Relaxed structures from a DFT study of CoCp(CO)2 adsorbed on Al/Co-terminated CoAl(110)

They can include metastable forms and reference structures, such as a clean host or a free molecule. Learned potentials proposed many of the starting structures, and made any amorphous part.

A slab (Al56C7Co57H5O2), relaxed in rev-vdW-DF2 with the first 56 atoms held:
127
Lattice="13.9062 0 0 -4.6354 11.472 0 0 0 25" pbc="T T F"
Al 0 0 6
Al 6.953 0 6
Co 4.635 0.819 6
Co 11.589 0.819 6
Al 2.318 1.639 6
Al 9.271 1.639 6
Co 0 2.458 6
Co 6.953 2.458 6
Al 4.635 3.278 6
Al 11.589 3.278 6
Co 2.318 4.097 6
Co 9.271 4.097 6
Al 0 4.917 6
Al 6.953 4.917 6
Co -2.318 5.736 6
Co 4.635 5.736 6
Al 2.318 6.555 6
Al 9.271 6.555 6
Co 0 7.375 6
Co 6.953 7.375 6
Al -2.318 8.194 6
Al 4.635 8.194 6
Co 2.318 9.014 6
Co 9.271 9.014 6
Al 0 9.833 6
Al 6.953 9.833 6
Co -2.318 10.653 6
Co 4.635 10.653 6
Al 3.477 0 8.007
Al 10.43 0 8.007
Co 1.159 0.819 8.007
Co 8.112 0.819 8.007
Al 5.794 1.639 8.007
Al 12.747 1.639 8.007
Co 3.477 2.458 8.007
Co 10.43 2.458 8.007
Al 1.159 3.278 8.007
Al 8.112 3.278 8.007
Co -1.159 4.097 8.007
Co 5.794 4.097 8.007
Al 3.477 4.917 8.007
Al 10.43 4.917 8.007
Co 1.159 5.736 8.007
Co 8.112 5.736 8.007
Al -1.159 6.555 8.007
Al 5.794 6.555 8.007
Co 3.477 7.375 8.007
Co 10.43 7.375 8.007
Al 1.159 8.194 8.007
Al 8.112 8.194 8.007
Co -1.159 9.014 8.007
Co 5.794 9.014 8.007
Al -3.477 9.833 8.007
Al 3.477 9.833 8.007
Co 1.159 10.653 8.007
Co 8.112 10.653 8.007
Al 0.003 0.001 10.012
Al 6.948 0.008 10.022
Co 4.643 0.799 10.011
Co 11.592 0.823 9.984
Al 2.312 1.637 10.008
Al 9.27 1.644 10.037
Co 6.967 2.441 10.011
Co -0.002 2.455 9.991
Al 4.628 3.278 10.003
Al 11.591 3.28 10.014
Co 2.309 4.097 9.991
Co 9.277 4.094 9.993
Al -0.004 4.913 10.011
Al 6.959 4.916 10.006
Co -2.316 5.738 9.991
Co 4.618 5.748 10.008
Al 2.316 6.547 10.034
Al 9.279 6.557 10.01
Co -0.003 7.373 9.983
Co 6.954 7.396 10.011
Al -2.318 8.194 10.012
Al 4.646 8.18 10.026
Co 2.305 9.011 9.995
Co 9.273 9.019 9.992
Al -0.003 9.834 10.036
Al 6.961 9.834 10.032
Co -2.315 10.648 9.992
Co 4.643 10.664 9.994
Co 1.159 0.816 11.938
Co 3.459 2.455 11.924
Co 10.446 2.472 11.943
Co -1.157 4.096 11.939
Co 5.791 4.088 11.915
Co 1.134 5.714 11.944
Co 8.141 5.732 11.931
Co 10.44 7.377 11.938
Co -1.172 9.002 11.942
Al 3.506 9.792 11.89
Co 8.134 10.669 11.944
Al 10.46 0.018 12.042
Al 1.135 8.167 12.044
Al 3.451 0.012 12.106
Co 8.094 0.832 12.122
Al 12.761 1.649 12.135
Al 5.749 1.691 12.08
Al 1.151 3.265 12.139
Al 8.105 3.306 12.109
Al 3.469 4.882 12.115
Al 10.444 4.925 12.14
Al -1.169 6.544 12.136
Al 5.846 6.492 12.058
Co 3.502 7.353 12.052
Al 8.15 8.189 12.114
Co 5.81 8.985 12.051
Al -3.474 9.833 12.136
Co 1.154 10.671 12.121
H 3.729 7.182 13.747
H 5.9 8.721 13.745
C 7.978 1.077 13.941
C 3.646 8.342 13.907
C 4.832 9.184 13.907
Co 2.885 10.671 13.925
C 0.962 10.859 13.941
O 8.069 1.78 14.894
O 0.265 11 14.893
C 2.778 8.842 14.973
C 4.65 10.169 14.97
H 1.827 8.392 15.258
H 5.391 10.916 15.255
C 3.468 9.853 15.702
H 3.129 10.333 16.617

A slab (Al56C7Co57H5O2), relaxed in rev-vdW-DF2 with the first 56 atoms held:
127
Lattice="13.9062 0 0 -4.6354 11.472 0 0 0 25" pbc="T T F"
Al 0 0 6
Al 6.953 0 6
Co 4.635 0.819 6
Co 11.589 0.819 6
Al 2.318 1.639 6
Al 9.271 1.639 6
Co 0 2.458 6
Co 6.953 2.458 6
Al 4.635 3.278 6
Al 11.589 3.278 6
Co 2.318 4.097 6
Co 9.271 4.097 6
Al 0 4.917 6
Al 6.953 4.917 6
Co -2.318 5.736 6
Co 4.635 5.736 6
Al 2.318 6.555 6
Al 9.271 6.555 6
Co 0 7.375 6
Co 6.953 7.375 6
Al -2.318 8.194 6
Al 4.635 8.194 6
Co 2.318 9.014 6
Co 9.271 9.014 6
Al 0 9.833 6
Al 6.953 9.833 6
Co -2.318 10.653 6
Co 4.635 10.653 6
Al 3.477 0 8.007
Al 10.43 0 8.007
Co 1.159 0.819 8.007
Co 8.112 0.819 8.007
Al 5.794 1.639 8.007
Al 12.747 1.639 8.007
Co 3.477 2.458 8.007
Co 10.43 2.458 8.007
Al 1.159 3.278 8.007
Al 8.112 3.278 8.007
Co -1.159 4.097 8.007
Co 5.794 4.097 8.007
Al 3.477 4.917 8.007
Al 10.43 4.917 8.007
Co 1.159 5.736 8.007
Co 8.112 5.736 8.007
Al -1.159 6.555 8.007
Al 5.794 6.555 8.007
Co 3.477 7.375 8.007
Co 10.43 7.375 8.007
Al 1.159 8.194 8.007
Al 8.112 8.194 8.007
Co -1.159 9.014 8.007
Co 5.794 9.014 8.007
Al -3.477 9.833 8.007
Al 3.477 9.833 8.007
Co 1.159 10.653 8.007
Co 8.112 10.653 8.007
Co 4.632 0.817 9.994
Co 11.595 0.803 10.017
Al 2.318 1.638 10.009
Al 9.266 1.643 10.007
Co 0.005 2.454 9.989
Co 6.944 2.459 9.988
Al 4.632 3.277 10.017
Al 11.595 3.283 9.998
Co 2.318 4.096 9.993
Co 9.272 4.096 9.984
Al 0.004 4.916 10.018
Al 6.951 4.909 10.002
Co -2.308 5.734 9.99
Co 4.634 5.739 9.993
Al 9.279 6.545 10.001
Al 2.319 6.554 10.01
Co 0.006 7.376 9.995
Co 6.938 7.386 10.011
Al -2.309 8.193 10.003
Al 4.64 8.199 10.046
Co 2.321 9.009 9.989
Co 9.265 9.032 10.01
Al 0.001 9.833 10.017
Al 6.951 9.835 10.036
Co 4.648 10.641 10.017
Co -2.321 10.654 9.993
Al 2.309 11.469 9.997
Al 9.265 11.47 10.046
Co 1.184 0.83 11.94
Co 8.064 0.817 11.905
Co 3.464 2.445 11.938
Co 10.445 2.498 11.906
Co -1.165 4.091 11.939
Co 5.802 4.096 11.937
Co 1.173 5.742 11.94
Co 8.113 5.704 11.914
Co 3.461 7.353 11.941
Co 10.461 7.363 11.914
Co -1.159 9.003 11.936
Co 1.172 10.659 11.938
Al 8.17 8.114 12.034
Al 10.385 0.06 12.09
Al 5.777 1.647 12.137
Al 12.761 1.649 12.084
Al 1.155 3.29 12.133
Al 8.116 3.263 12.121
Al 3.481 4.895 12.134
Al 10.432 4.926 12.136
Al -1.143 6.543 12.136
Al 5.798 6.522 12.115
Al 1.154 8.202 12.133
Co 5.838 9.007 12.127
Al -3.445 9.818 12.111
Al 3.466 9.822 12.085
Co 8.104 10.611 12.128
Al -1.142 11.459 12.137
C 6.159 8.553 13.873
C 8.431 10.174 13.875
Co 6.519 10.442 14.144
H 10.647 1.858 14.578
H 8.516 0.198 14.659
O 6.153 7.647 14.659
O 9.284 9.9 14.67
C 10.617 0.872 15.04
C 9.499 0.003 15.087
C 11.701 0.226 15.719
H 12.705 0.628 15.834
C 5.254 10.295 15.802
H 4.622 9.43 15.987
C 6.606 10.443 16.221
H 7.198 9.71 16.761

A slab (Al56C7Co57H5O2), relaxed in rev-vdW-DF2 with the first 56 atoms held:
127
Lattice="13.9062 0 0 -4.6354 11.472 0 0 0 25" pbc="T T F"
Al 0 0 6
Al 6.953 0 6
Co 4.635 0.819 6
Co 11.589 0.819 6
Al 2.318 1.639 6
Al 9.271 1.639 6
Co 0 2.458 6
Co 6.953 2.458 6
Al 4.635 3.278 6
Al 11.589 3.278 6
Co 2.318 4.097 6
Co 9.271 4.097 6
Al 0 4.917 6
Al 6.953 4.917 6
Co -2.318 5.736 6
Co 4.635 5.736 6
Al 2.318 6.555 6
Al 9.271 6.555 6
Co 0 7.375 6
Co 6.953 7.375 6
Al -2.318 8.194 6
Al 4.635 8.194 6
Co 2.318 9.014 6
Co 9.271 9.014 6
Al 0 9.833 6
Al 6.953 9.833 6
Co -2.318 10.653 6
Co 4.635 10.653 6
Al 3.477 0 8.007
Al 10.43 0 8.007
Co 1.159 0.819 8.007
Co 8.112 0.819 8.007
Al 5.794 1.639 8.007
Al 12.747 1.639 8.007
Co 3.477 2.458 8.007
Co 10.43 2.458 8.007
Al 1.159 3.278 8.007
Al 8.112 3.278 8.007
Co -1.159 4.097 8.007
Co 5.794 4.097 8.007
Al 3.477 4.917 8.007
Al 10.43 4.917 8.007
Co 1.159 5.736 8.007
Co 8.112 5.736 8.007
Al -1.159 6.555 8.007
Al 5.794 6.555 8.007
Co 3.477 7.375 8.007
Co 10.43 7.375 8.007
Al 1.159 8.194 8.007
Al 8.112 8.194 8.007
Co -1.159 9.014 8.007
Co 5.794 9.014 8.007
Al -3.477 9.833 8.007
Al 3.477 9.833 8.007
Co 1.159 10.653 8.007
Co 8.112 10.653 8.007
Al 6.95 0 10.014
Co 4.628 0.819 9.999
Co 11.566 0.804 9.985
Al 2.324 1.643 10.017
Al 9.263 1.643 10.036
Co 0.011 2.467 9.979
Co 6.954 2.454 9.993
Al 4.64 3.277 10.009
Al 11.579 3.287 10.004
Co 2.318 4.098 9.989
Co 9.28 4.086 10.015
Al 0.005 4.924 10.018
Al 6.949 4.913 10.013
Co -2.299 5.716 10.026
Co 4.636 5.734 9.991
Al 2.322 6.563 10.011
Al 9.267 6.559 10.011
Co 0.001 7.37 10
Co 6.95 7.373 9.995
Al -2.308 8.193 10.011
Al 4.634 8.193 10.012
Co 2.32 9.017 9.992
Co 9.266 9.029 10.014
Al 0.004 9.835 10.013
Al 6.954 9.823 10.037
Co -2.328 10.68 10.023
Co 4.633 10.652 9.987
Al -4.63 11.461 10.003
Co 8.093 0.814 11.944
Al 12.703 1.608 11.859
Co 3.495 2.455 11.931
Co 5.788 4.09 11.941
Co 8.098 5.73 11.936
Co 1.162 5.761 11.932
Co 3.482 7.379 11.94
Co 10.434 7.39 11.93
Co -1.131 9.01 11.936
Co 5.78 8.991 11.945
Co 1.155 10.653 11.941
Co 10.458 2.48 12.045
Al 1.207 3.316 12.046
Co 8.143 10.672 12.045
Co 1.074 0.813 12.087
Al 5.79 1.633 12.137
Al 8.087 3.284 12.12
Co -1.197 4.019 12.092
Al 3.493 4.933 12.111
Al 10.395 4.997 12.092
Al 5.789 6.541 12.141
Al 1.171 8.202 12.141
Al 8.113 8.167 12.121
Al -3.404 9.786 12.092
Al 3.462 9.826 12.138
Al 5.753 11.44 12.072
Al -1.158 11.468 12.147
Al -1.161 6.559 12.152
C -0.124 0.438 13.439
C 11.96 3.012 13.443
Co -0.072 2.405 13.942
O 10.939 2.803 14.117
O 8.619 11.014 14.118
H 2.699 2.816 14.779
H 1.034 4.952 14.837
C 1.668 2.823 15.128
C 0.798 3.941 15.162
C 0.941 1.689 15.624
H 1.331 0.677 15.702
C -0.465 3.499 15.685
H -1.346 4.122 15.817
C -0.371 2.112 15.993
H 12.741 1.481 16.383
